Relaxed surfaces of LiLaTi2O6 (Cmcm)

Miller indices refer to the conventional cell with roughly a = 3.8 Å, b = 31.0 Å, c = 3.8 Å. A slab's termination, or an adsorbate's site, needn't be the most stable one. Unless it was free, the lattice is the bulk crystal's, which may come from another functional.

A (010) slab (4 La, 4 Li, 24 O and 8 Ti atoms), relaxed in r2SCAN:
40
Lattice="3.8349 0 0 0 7.7034 0 0 0 29.2583" pbc="T T F"
O 2.882 1.92 7.87
Ti 2.882 0.043 8.139
Ti 2.882 3.794 8.143
O 0.964 3.883 8.081
O 0.964 7.661 8.079
O 2.882 5.771 8.273
O 2.882 0.177 9.938
O 2.882 3.656 9.943
La 0.964 5.778 10.014
La 0.964 1.909 10.202
O 2.882 5.773 11.679
O 0.964 3.856 11.783
O 0.964 7.679 11.793
O 2.882 1.911 11.955
Ti 2.882 3.876 12.202
Ti 2.882 7.669 12.246
O 2.882 3.914 13.959
O 2.882 7.629 14.008
Li 2.882 1.939 14.459
Li 0.964 3.865 14.546
Li 2.882 5.752 14.681
Li 0.964 7.677 14.768
O 0.964 1.988 15.218
O 0.964 5.702 15.268
Ti 0.964 1.948 16.981
Ti 0.964 5.74 17.024
O 0.964 0.002 17.271
O 2.882 1.938 17.434
O 2.882 5.76 17.443
O 0.964 3.843 17.549
La 2.882 0.003 19.024
La 2.882 3.838 19.214
O 0.964 1.736 19.289
O 0.964 5.962 19.284
O 0.964 3.847 20.953
Ti 0.964 1.87 21.088
O 2.882 1.957 21.149
O 2.882 5.736 21.145
Ti 0.964 5.823 21.084
O 0.964 7.698 21.358

A (281) slab (14 La, 14 Li, 84 O and 28 Ti atoms), relaxed in r2SCAN with the first 52 atoms held:
140
Lattice="8.5826 0 0 0.8341 16.9299 0 0 0 26.9167" pbc="T T F"
Li 5.193 1.951 11.475
Ti 6.907 4.533 11.682
La 4.329 6.777 11.739
O 6.042 8.842 11.716
O 2.615 4.877 11.835
Ti 1.751 9.038 11.803
O 2.6 15.686 11.937
Ti 3.465 11.526 11.969
La 0.887 13.786 12.033
O 7.756 11.722 12.056
Ti 6.892 16.031 12.09
Li 7.771 1.683 12.297
O 3.48 2.221 12.537
O 5.193 4.588 12.648
O 6.907 6.622 12.612
O 8.62 8.912 12.689
O 1.751 10.951 12.655
O 3.465 13.242 12.733
O 5.178 15.276 12.696
O 6.058 0.713 12.807
Li 1.766 1.251 13.047
Ti 3.48 3.833 13.254
La 0.902 6.078 13.311
O 2.615 8.142 13.288
O 7.771 4.177 13.408
Ti 6.907 8.338 13.376
Ti 8.62 10.826 13.541
O 7.756 14.986 13.509
O 4.329 11.022 13.628
La 6.042 13.086 13.605
Ti 3.465 15.331 13.662
Li 4.344 0.983 13.87
O 8.635 1.521 14.109
O 1.766 3.888 14.221
O 3.48 5.922 14.184
O 6.907 10.251 14.227
O 5.193 8.213 14.262
O 8.62 12.542 14.305
O 1.751 14.576 14.268
O 2.631 0.013 14.38
Li 6.922 0.551 14.619
Ti 8.635 3.133 14.827
La 6.058 5.378 14.884
O 7.771 7.442 14.861
Ti 3.48 7.638 14.948
O 4.344 3.478 14.98
Ti 5.193 10.126 15.113
O 4.329 14.287 15.081
O 0.902 10.322 15.201
La 2.615 12.386 15.178
Ti 8.62 14.631 15.235
Li 0.917 0.283 15.442
O 5.21 0.018 7.794
O 6.205 6.522 7.753
O 1.431 11.275 7.81
O 4.984 3.857 7.937
O 8.64 8.883 7.863
O 1.256 14.436 8.186
Li 3.303 3.225 8.474
Ti 5.068 5.454 8.589
O 0.933 6.351 8.72
La 2.402 8.114 8.676
La 7.77 15.618 8.652
Ti 8.64 10.387 8.754
Ti 1.582 12.827 8.779
O 6.095 13.529 9.008
Ti 4.134 0.362 9.146
O 8.413 0.478 9.07
Li 5.831 2.732 9.13
O 3.403 5.976 9.3
O 4.783 8.453 9.343
O 1.668 3.576 9.419
La 7.514 7.27 9.379
O 6.82 10.516 9.424
O 3.352 16.424 9.46
O 8.604 12.5 9.64
O 4.149 2.034 9.748
Li 8.673 2.393 9.815
Ti 1.648 5.209 10.047
O 0.989 9.636 10.119
O 5.953 5.554 10.251
Ti 6.812 12.451 10.257
O 2.623 12.771 10.322
Ti 5.317 9.783 10.396
O 6.032 16.383 10.363
Ti 1.687 16.838 10.45
La 4.364 14.455 10.559
Li 2.558 2.518 10.849
O 6.885 2.933 10.88
O 8.576 5.328 11.027
O 1.991 7.413 10.963
O 5.092 11.747 10.979
O 8.631 15.828 11.037
O 3.449 9.785 11.106
O 0.939 1.446 11.313
O 6.771 13.934 11.386
O 8.756 5.23 15.531
O 5.171 0.788 15.603
O 3.495 9.379 15.81
O 6.896 3.336 15.879
O 1.852 7.417 15.938
O 6.951 13.836 15.889
O 4.953 11.75 15.954
O 8.642 16.231 16.037
Li 4.386 16.646 16.067
La 2.581 4.709 16.358
Ti 5.257 2.326 16.467
Ti 1.628 9.38 16.521
O 0.913 2.781 16.553
O 4.321 6.393 16.594
Ti 8.715 6.713 16.66
O 0.992 13.61 16.666
O 5.956 9.528 16.798
Ti 5.296 13.955 16.87
Li 6.854 16.77 17.101
O 1.961 0.2 17.169
O 6.923 6.664 17.277
O 3.592 2.74 17.457
O 8.707 8.647 17.493
La 8.013 11.894 17.538
O 5.277 15.587 17.498
O 2.162 10.711 17.573
O 3.542 13.188 17.616
O 6.28 1.756 17.846
Ti 1.977 1.872 17.77
Li 1.113 16.432 17.787
O 0.85 5.634 17.909
Ti 5.363 6.337 18.138
Ti 6.887 8.777 18.163
La 4.543 11.05 18.24
O 6.012 12.813 18.197
La 7.757 3.546 18.265
Ti 1.876 13.71 18.328
Li 3.642 15.938 18.443
O 5.689 4.728 18.731
O 1.96 15.307 18.98
O 0.9 2.216 19.123
O 5.513 7.888 19.107
O 6.887 10.281 19.054
O 0.739 12.642 19.164

A (150) slab (8 La, 8 Li, 48 O and 16 Ti atoms), relaxed in r2SCAN with the first 32 atoms held:
80
Lattice="3.8349 0 0 0 18.2196 0 0 0 28.6721" pbc="T T F"
O 2.876 6.025 12.017
Ti 2.876 13.207 12.083
O 2.876 2.057 12.219
O 0.959 12.999 12.213
Ti 0.959 5.649 12.251
La 0.959 16 12.612
La 2.876 8.428 12.79
Ti 2.876 0.559 13.151
O 0.959 4.152 13.183
O 2.876 11.429 13.19
Ti 0.959 11.221 13.32
O 0.959 0.183 13.385
Li 2.876 3.575 13.542
O 2.876 14.408 13.604
O 0.959 6.987 13.687
O 0.959 9.626 14.312
O 2.876 16.838 14.36
O 2.876 1.257 14.985
Li 0.959 4.669 15.13
O 0.959 12.056 15.068
O 2.876 8.061 15.287
Ti 2.876 15.243 15.353
O 2.876 4.093 15.489
Ti 0.959 7.685 15.521
O 0.959 15.034 15.482
La 0.959 18.036 15.882
La 2.876 10.463 16.06
Ti 2.876 2.595 16.421
O 0.959 6.187 16.453
O 2.876 13.465 16.459
Ti 0.959 13.256 16.589
O 0.959 2.219 16.655
O 2.876 12.638 7.855
O 2.876 4.017 8.52
O 2.876 15.383 8.487
O 0.959 7.682 8.666
Li 0.959 0.322 8.93
O 0.959 10.754 8.864
Ti 2.876 11.269 8.931
O 2.876 0.062 9.031
Ti 0.959 3.688 9.047
La 0.959 14.098 8.987
La 2.876 6.612 9.512
Ti 2.876 16.693 9.832
O 0.959 2.162 9.87
O 2.876 9.216 9.874
Ti 0.959 9.127 9.996
O 0.959 16.427 10.071
Li 2.876 1.505 10.303
O 0.959 4.929 10.318
O 2.876 12.248 10.394
O 0.959 7.526 11.132
O 2.876 14.768 11.077
O 0.959 9.983 11.768
O 2.876 17.432 11.753
Li 0.959 2.564 11.951
Li 2.876 5.68 16.721
O 0.959 9.032 16.919
O 2.876 16.48 16.904
O 2.876 0.719 17.54
O 0.959 11.696 17.595
O 0.959 14.216 18.278
O 2.876 3.315 18.354
Li 0.959 6.739 18.369
O 2.876 10.036 18.601
Ti 2.876 17.336 18.676
O 2.876 6.082 18.802
Ti 0.959 9.77 18.84
O 0.959 17.248 18.798
La 0.959 1.632 19.16
Ti 2.876 4.556 19.625
O 0.959 8.182 19.641
Li 2.876 7.922 19.742
La 2.876 12.365 19.685
Ti 0.959 15.195 19.741
O 2.876 15.709 19.808
O 2.876 0.562 20.006
O 0.959 4.228 20.152
O 0.959 11.081 20.185
O 0.959 13.826 20.817

A (110) slab (6 La, 6 Li, 36 O and 12 Ti atoms), relaxed in r2SCAN with the first 22 atoms held:
60
Lattice="3.8349 0 0 0 15.5865 0 0 0 26.7644" pbc="T T F"
O 2.876 2.088 11.3
O 0.959 14.926 11.642
La 2.876 13.064 11.874
O 0.959 11.38 12.084
Li 0.959 8.671 12.421
O 2.876 7.997 12.505
Ti 2.876 6.246 12.723
O 0.959 5.806 12.778
O 2.876 3.977 13.005
Ti 2.876 2.113 13.238
O 0.959 1.869 13.268
O 2.876 0.035 13.496
Ti 0.959 15.377 13.527
O 0.959 13.513 13.759
Ti 0.959 11.244 14.041
O 2.876 11.684 13.987
Li 2.876 8.819 14.343
O 0.959 9.493 14.259
O 2.876 6.11 14.681
La 0.959 4.426 14.89
O 2.876 2.564 15.122
O 0.959 15.402 15.464
O 0.959 14.138 7.822
O 0.959 11.074 8.249
La 2.876 12.552 8.156
O 2.876 7.398 8.685
Li 0.959 7.912 8.755
O 0.959 5.388 8.877
Ti 2.876 5.678 8.995
O 2.876 3.424 9.128
O 0.959 1.342 9.328
Ti 0.959 14.845 9.51
O 2.876 15.154 9.525
Ti 2.876 1.678 9.556
O 0.959 13.024 10.05
Ti 0.959 10.776 10.122
O 2.876 11.176 10.161
O 0.959 9.001 10.378
Li 2.876 8.467 10.498
O 2.876 5.561 10.834
La 0.959 3.946 11.019
La 2.876 13.544 15.746
O 0.959 11.93 15.93
Li 0.959 9.023 16.266
O 2.876 8.489 16.387
O 0.959 6.314 16.603
Ti 2.876 6.714 16.642
O 2.876 4.466 16.715
Ti 0.959 0.226 17.208
O 0.959 2.337 17.239
Ti 2.876 2.645 17.254
O 2.876 0.561 17.436
O 0.959 14.066 17.636
Ti 0.959 11.812 17.769
O 2.876 12.103 17.888
Li 2.876 9.578 18.009
O 0.959 10.092 18.08
O 2.876 6.416 18.516
La 0.959 4.938 18.608
O 2.876 3.352 18.943

A (152) slab (14 La, 14 Li, 84 O and 28 Ti atoms), relaxed in r2SCAN with the first 52 atoms held:
140
Lattice="8.6052 0 0 -0.015 16.0514 0 0 0 27.7125" pbc="T T F"
Ti 2.106 2.314 11.688
O 7.263 8.615 11.721
O 4.685 5.006 11.832
Li 1.237 11.539 11.801
O 3.815 14.486 11.874
O 2.106 0.504 12.19
O 2.961 6.838 12.214
O 1.237 8.908 12.531
O 0.382 2.337 12.572
Li 3.815 11.855 12.604
Ti 2.961 5.028 12.716
O 6.394 14.779 12.683
O 7.263 4.791 12.782
O 8.118 11.201 12.785
Ti 2.091 14.352 12.802
La 5.539 7.273 12.984
La 4.685 0.529 13.074
Ti 7.263 2.773 13.342
O 2.961 3.01 13.276
Ti 8.118 9.5 13.257
O 2.091 12.652 13.273
O 3.815 9.074 13.375
O 1.237 5.465 13.486
Li 6.394 11.998 13.455
O 0.367 14.945 13.528
O 7.263 0.963 13.844
O 8.118 7.297 13.868
O 5.539 2.796 14.226
O 6.394 9.367 14.185
Li 0.367 12.314 14.258
O 2.946 15.238 14.337
O 3.815 5.25 14.436
Ti 8.118 5.487 14.37
O 4.67 11.659 14.439
Ti 7.248 14.811 14.456
La 2.091 7.732 14.638
La 1.237 0.988 14.728
O 8.118 3.469 14.93
Ti 4.67 9.959 14.911
O 7.248 13.111 14.927
Ti 3.815 3.232 14.996
O 0.367 9.532 15.029
O 6.394 5.923 15.14
Li 2.946 12.457 15.109
O 5.524 15.404 15.182
O 3.815 1.422 15.498
O 4.67 7.756 15.522
O 2.946 9.826 15.839
O 2.091 3.255 15.88
Li 5.524 12.773 15.912
Ti 4.67 5.946 16.024
O 8.103 15.697 15.991
O 0.649 7.153 7.16
O 0.689 3.015 7.723
La 7.416 6.152 7.946
O 1.03 10.057 7.918
O 2.677 4.897 8.441
Ti 1.076 8.391 8.39
O 5.598 7.479 8.51
Ti 0.024 1.559 8.605
O 1.68 13.437 8.553
Li 7.989 10.611 8.702
O 6.816 1.548 8.826
Li 1.808 11.497 8.834
O 0.716 15.998 8.846
Ti 1.392 3.987 9.2
O 8.101 8.064 9.296
O 5.645 3.999 9.485
O 6.28 10.279 9.504
O 4.578 13.543 9.543
O 0.033 5.131 9.597
La 2.975 15.149 9.606
La 3.941 6.246 9.705
Ti 0.277 13.461 9.667
O 2.168 7.981 9.924
Ti 6.29 8.587 9.937
O 0.168 11.744 10.05
Ti 5.454 1.965 10.055
O 0.835 2.247 10.131
Li 4.747 11.482 10.062
O 7.231 14.237 10.132
O 3.59 2.017 10.412
O 5.481 0.26 10.723
O 6.564 6.35 10.697
O 4.671 8.375 10.925
Ti 5.549 13.862 11.048
O 2.161 4.326 11.118
Ti 6.277 4.592 11.072
O 2.989 10.716 11.069
Li 7.181 11.24 11.061
O 1.2 14.279 11.062
La 0.371 6.826 11.395
La 8.074 0.037 11.469
O 6.386 2.574 11.578
Ti 2.973 9.045 11.583
O 5.608 12.194 11.668
O 1.153 12.118 16.045
O 0.39 5.686 16.135
Ti 3.788 15.267 16.129
La 7.307 8.223 16.244
La 6.405 1.434 16.318
Ti 0.498 3.668 16.641
O 4.615 3.934 16.595
O 3.772 13.595 16.644
O 5.56 10.033 16.651
Ti 1.212 10.45 16.664
Li 8.185 13.072 16.651
O 2.09 15.936 16.787
O 0.212 1.91 17.015
O 1.295 8 16.99
O 3.186 6.244 17.301
O 5.941 6.013 17.581
O 8.135 10.074 17.581
Ti 1.322 6.295 17.658
O 6.593 12.568 17.663
Li 2.014 12.83 17.651
O 4.608 0.279 17.789
Ti 0.47 15.725 17.775
La 2.835 2.014 18.007
Ti 6.484 10.85 18.046
O 6.743 3.129 18.116
La 3.786 9.163 18.106
O 1.131 4.261 18.227
O 2.183 10.768 18.17
O 0.481 14.033 18.208
O 7.28 0.196 18.417
Ti 5.384 4.274 18.513
O 8.565 6.712 18.886
O 6.045 8.314 18.866
Li 4.953 12.815 18.879
Li 7.377 13.701 19.011
Ti 6.752 6.701 19.108
O 1.178 0.781 19.202
O 5.081 10.875 19.16
O 4.099 3.364 19.271
Ti 5.685 15.921 19.322
La 7.966 2.109 19.767
O 5.731 14.254 19.795
O 6.086 5.245 19.989
O 6.127 1.107 20.552

A (041) slab (8 La, 8 Li, 48 O and 16 Ti atoms), relaxed in r2SCAN with the first 32 atoms held:
80
Lattice="3.8517 0 0 1.9259 17.2643 0 0 0 29.4748" pbc="T T F"
O 1.926 10 12.122
O 3.852 14.466 12.196
Ti 1.926 14.803 12.363
Ti 1.926 2.689 12.777
O 3.852 3.026 12.944
O 1.926 7.492 13.018
O 1.926 16.384 13.147
La 3.852 12.094 13.16
Li 3.852 16.912 13.409
O 1.926 4.737 13.792
Ti 1.926 9.368 13.949
O 1.926 13.555 13.885
O 3.852 9.561 14.044
O 3.852 6.228 14.532
Ti 1.926 6.42 14.627
O 1.926 2.234 14.691
O 1.926 11.051 14.783
Li 1.926 16.141 15.167
La 3.852 3.695 15.416
O 3.852 16.668 15.429
O 1.926 8.296 15.558
O 3.852 12.762 15.632
Ti 1.926 13.1 15.799
Ti 1.926 0.985 16.212
O 3.852 1.323 16.38
O 1.926 5.788 16.454
La 3.852 10.39 16.596
O 1.926 14.68 16.583
Li 3.852 15.208 16.845
O 1.926 3.033 17.228
O 1.926 11.851 17.32
Ti 1.926 7.665 17.384
O 1.926 6.026 8.009
O 3.852 16.115 8.516
Li 3.852 2.674 8.593
O 1.926 2.94 8.614
La 3.852 7.173 8.801
O 1.926 12.323 8.879
Ti 1.926 16.456 9.01
Ti 1.926 4.586 9.308
O 3.852 4.789 9.489
O 1.926 9.178 9.526
O 3.852 0.796 9.671
La 3.852 13.53 9.813
Li 1.926 1.532 10.012
Ti 1.926 11.035 10.184
O 3.852 11.204 10.434
O 1.926 15.266 10.355
O 1.926 6.43 10.519
O 3.852 7.966 11.086
Ti 1.926 8.267 11.226
O 1.926 3.908 11.26
O 1.926 12.717 11.426
Li 3.852 0.641 11.805
O 1.926 1.093 11.984
La 3.852 5.435 12.019
O 3.852 7.776 17.478
O 3.852 4.465 18.039
O 1.926 0.535 18.099
Ti 1.926 4.751 18.074
O 1.926 9.331 18.198
Li 1.926 14.654 18.639
La 3.852 2.07 18.838
O 3.852 15.079 18.843
O 1.926 6.439 18.994
O 3.852 11.254 19.054
Ti 1.926 11.576 19.281
Ti 3.852 16.684 19.549
O 1.926 16.809 19.839
O 1.926 13.217 19.921
Li 3.851 13.446 19.936
O 1.926 3.882 19.985
La 3.852 9.078 20.229
O 1.926 1.328 20.543
O 1.926 10.401 20.704
Ti 1.926 6.172 20.848
O 3.852 5.885 21.146
O 1.926 7.843 21.277
Ti 1.926 2.812 21.455
O 3.852 2.856 21.882

A (021) slab (6 La, 6 Li, 36 O and 12 Ti atoms), relaxed in r2SCAN with the first 24 atoms held:
60
Lattice="3.8517 0 0 1.9259 15.9354 0 0 0 27.3" pbc="T T F"
O 1.926 8.188 11.542
La 1.926 0.628 11.643
La 3.852 9.771 11.935
O 3.852 2.21 12.036
O 1.926 12.039 12.497
Li 3.852 5.012 12.73
O 1.926 5.584 12.872
Ti 1.926 14.072 13.001
O 3.852 14.28 13.053
Ti 1.926 7.296 13.297
O 3.852 7.662 13.387
O 1.926 15.895 13.453
O 1.926 9.515 13.847
O 1.926 1.813 13.913
Ti 3.852 2.179 14.003
O 3.852 11.131 14.247
Ti 1.926 11.339 14.299
O 3.852 3.891 14.428
Li 1.926 4.463 14.57
O 1.926 13.372 14.803
O 1.926 7.265 15.264
La 3.852 15.64 15.365
La 3.852 8.848 15.657
O 3.852 1.288 15.758
O 1.926 9.466 7.902
La 3.852 10.752 8.409
O 1.926 12.839 8.753
O 3.852 15.007 8.938
O 1.926 6.577 9.195
Li 3.852 6.222 9.292
Ti 1.926 14.935 9.262
Ti 1.926 8.321 9.491
O 3.852 8.606 9.627
O 3.852 0.733 9.948
O 1.926 2.741 10.09
Ti 3.852 2.924 10.348
O 1.926 10.41 10.26
O 3.852 12.011 10.533
Ti 1.926 12.282 10.519
O 3.852 4.688 10.602
Li 1.926 5.246 10.738
O 1.926 14.285 11.017
O 1.926 11.126 16.283
Li 3.852 4.229 16.562
O 1.926 4.787 16.698
Ti 1.926 13.129 16.781
O 3.852 13.4 16.767
Ti 1.926 6.552 16.952
O 1.926 15 17.04
O 3.852 6.734 17.21
O 1.926 8.742 17.352
O 1.926 0.869 17.673
Ti 3.852 1.154 17.809
Li 1.926 3.254 18.008
Ti 1.926 10.476 18.038
O 3.851 2.898 18.105
O 3.852 10.403 18.362
O 1.926 12.571 18.547
La 3.852 14.659 18.891
O 3.852 0.01 19.398
